Relaxed structures from a DFT study of Si on Sb's site at the intrinsic stacking fault on (111) in AlSb (F-43m)

They can include metastable forms, forms that only their symmetry keeps from distorting, and reference structures, such as a clean host or a free molecule. Many lattices were held, and may come from another functional. Learned potentials proposed many of the starting structures, and made any amorphous part.

A periodic cell with the fault and a point defect at one site (96 Al, 95 Sb and 1 Si atoms, charge -1), relaxed in r2SCAN:
192
Lattice="13.1117 -7.5701 0 0 15.1401 0 0 0 28.5801" pbc="T T T"
Sb 6.554 -3.782 2.649
Sb 10.934 -3.788 2.646
Sb 0.011 0.007 2.607
Sb 4.36 0.007 2.606
Sb 8.737 0.001 2.649
Sb 2.186 3.772 2.606
Sb 6.549 3.781 2.646
Sb 10.929 3.789 2.649
Sb 0.002 7.567 2.65
Sb 4.369 7.567 2.649
Sb 8.745 7.571 2.649
Sb 2.186 11.364 2.646
Al 8.744 -5.043 3.533
Al 10.925 -1.265 3.533
Al 2.186 -1.243 3.53
Al 6.535 -1.249 3.52
Al 0.016 2.515 3.53
Al 4.355 2.515 3.53
Al 8.739 2.527 3.533
Al 2.186 6.285 3.52
Al 6.558 6.305 3.533
Al 10.947 6.321 3.52
Al 0.005 10.095 3.533
Al 4.366 10.094 3.533
Sb 8.742 -5.045 6.216
Sb 2.186 -1.26 6.214
Sb 6.551 -1.258 6.207
Sb 10.926 -1.262 6.216
Sb 0.001 2.523 6.214
Sb 4.37 2.523 6.214
Sb 8.741 2.525 6.216
Sb 2.186 6.303 6.207
Sb 6.557 6.308 6.216
Sb 10.932 6.312 6.207
Sb 0.001 10.094 6.216
Sb 4.37 10.094 6.216
Al 10.929 -6.307 7.107
Al 4.369 -2.521 7.107
Al 8.736 -2.52 7.104
Al 2.186 1.262 7.109
Al 6.554 1.262 7.107
Al 10.927 1.262 7.107
Al 0.001 5.045 7.107
Al 4.37 5.045 7.107
Al 8.747 5.05 7.103
Al 2.186 8.826 7.104
Al 6.556 8.832 7.107
Al 0.002 12.619 7.107
Sb 10.927 -6.308 9.787
Sb 4.371 -2.523 9.787
Sb 8.74 -2.522 9.785
Sb 2.185 1.262 9.789
Sb 6.556 1.262 9.787
Sb 10.927 1.262 9.788
Sb 0 5.047 9.787
Sb 4.371 5.047 9.788
Sb 8.743 5.048 9.785
Sb 2.185 8.83 9.785
Sb 6.556 8.832 9.788
Sb 0 12.617 9.787
Al 6.556 -3.784 10.689
Al 10.926 -3.784 10.686
Al 0 0 10.689
Al 4.371 0 10.689
Al 8.741 0 10.689
Al 2.186 3.786 10.689
Al 6.557 3.786 10.686
Al 10.927 3.786 10.689
Al 0.001 7.57 10.689
Al 4.371 7.57 10.689
Al 8.742 7.57 10.689
Al 2.186 11.354 10.686
Sb 6.556 -3.785 13.379
Sb 10.926 -3.785 13.377
Sb 0 0 13.379
Sb 4.371 0 13.379
Sb 8.741 0 13.379
Sb 2.185 3.785 13.379
Sb 6.556 3.785 13.377
Sb 10.926 3.786 13.379
Sb 0 7.57 13.379
Sb 4.37 7.57 13.379
Sb 8.741 7.57 13.379
Sb 2.185 11.355 13.377
Al 10.926 -6.308 14.284
Al 4.37 -2.524 14.284
Al 8.742 -2.524 14.285
Al 2.185 1.262 14.284
Al 6.556 1.262 14.284
Al 10.926 1.262 14.284
Al -0.001 5.046 14.284
Al 4.371 5.046 14.284
Al 8.74 5.046 14.285
Al 2.185 8.833 14.285
Al 6.556 8.832 14.284
Al 0 12.616 14.284
Sb 10.927 -6.308 16.971
Sb 4.371 -2.522 16.972
Sb 8.744 -2.524 16.973
Sb 2.186 1.262 16.971
Sb 6.555 1.262 16.972
Sb 10.927 1.262 16.971
Sb 0.001 5.046 16.972
Sb 4.37 5.046 16.972
Sb 8.739 5.046 16.973
Sb 2.186 8.835 16.973
Sb 6.556 8.832 16.971
Sb 0.001 12.618 16.971
Al 6.556 -3.784 17.871
Al 10.929 -3.786 17.877
Al 0.001 0.001 17.874
Al 4.37 0.001 17.874
Al 8.741 0 17.871
Al 2.186 3.785 17.874
Al 6.554 3.784 17.877
Al 10.927 3.786 17.871
Al 0.001 7.57 17.871
Al 4.371 7.57 17.871
Al 8.742 7.57 17.871
Al 2.186 11.359 17.877
Sb 6.556 -3.784 20.544
Sb 0.003 0.002 20.547
Sb 4.368 0.002 20.547
Sb 8.74 0 20.544
Sb 2.185 3.782 20.547
Sb 10.926 3.786 20.544
Sb 0.001 7.57 20.544
Sb 4.37 7.57 20.544
Sb 8.742 7.57 20.544
Sb 10.934 -3.789 20.552
Sb 6.548 3.781 20.552
Sb 2.185 11.364 20.552
Al 8.743 -5.046 21.441
Al 6.553 -1.26 21.444
Al 10.926 -1.263 21.441
Al 8.74 2.525 21.441
Al 2.185 6.305 21.444
Al 6.556 6.307 21.441
Al 10.93 6.31 21.444
Al 0.001 10.094 21.441
Al 4.37 10.094 21.441
Al 2.185 -1.252 21.465
Al 0.008 2.519 21.465
Al 4.363 2.519 21.465
Sb 8.744 -5.047 24.113
Sb 6.547 -1.256 24.116
Sb 10.928 -1.263 24.113
Sb 2.185 -1.22 24.136
Sb 0.036 2.503 24.136
Sb 4.335 2.503 24.136
Sb 8.738 2.523 24.113
Sb 2.185 6.298 24.116
Sb 6.554 6.306 24.113
Sb 10.936 6.314 24.116
Sb 0.001 10.096 24.113
Sb 4.37 10.096 24.113
Al 10.94 -6.295 25.011
Al 8.735 -2.519 24.999
Al 13.108 -2.54 25.011
Al 6.543 1.274 25.011
Al 10.927 1.262 25.002
Al 4.375 5.029 25.011
Al 8.749 5.051 24.999
Al 2.185 8.824 24.999
Al 6.556 8.832 25.002
Al 0.018 12.622 25.011
Al 4.354 12.622 25.011
Al 2.185 1.262 25.218
Sb 10.971 -6.321 27.682
Sb 4.36 -2.478 27.682
Sb 8.739 -2.522 27.675
Sb 6.512 1.249 27.682
Si 2.186 1.262 27.673
Sb 10.927 1.262 27.677
Sb 0.034 5.015 27.682
Sb 4.337 5.015 27.682
Sb 8.743 5.048 27.675
Sb 2.186 8.83 27.675
Sb 6.556 8.832 27.677
Sb 0.011 12.663 27.682
Al 6.536 -3.77 28.548
Al 10.935 -3.789 28.54
Al 8.719 0.01 28.548
Al 0.178 0.103 28.485
Al 4.193 0.103 28.484
Al 2.186 3.581 28.484
Al 6.548 3.78 28.541
Al 10.947 3.801 28.548
Al 0.003 7.546 28.549
Al 4.368 7.545 28.548
Al 8.765 7.581 28.548
Al 2.185 11.365 28.54
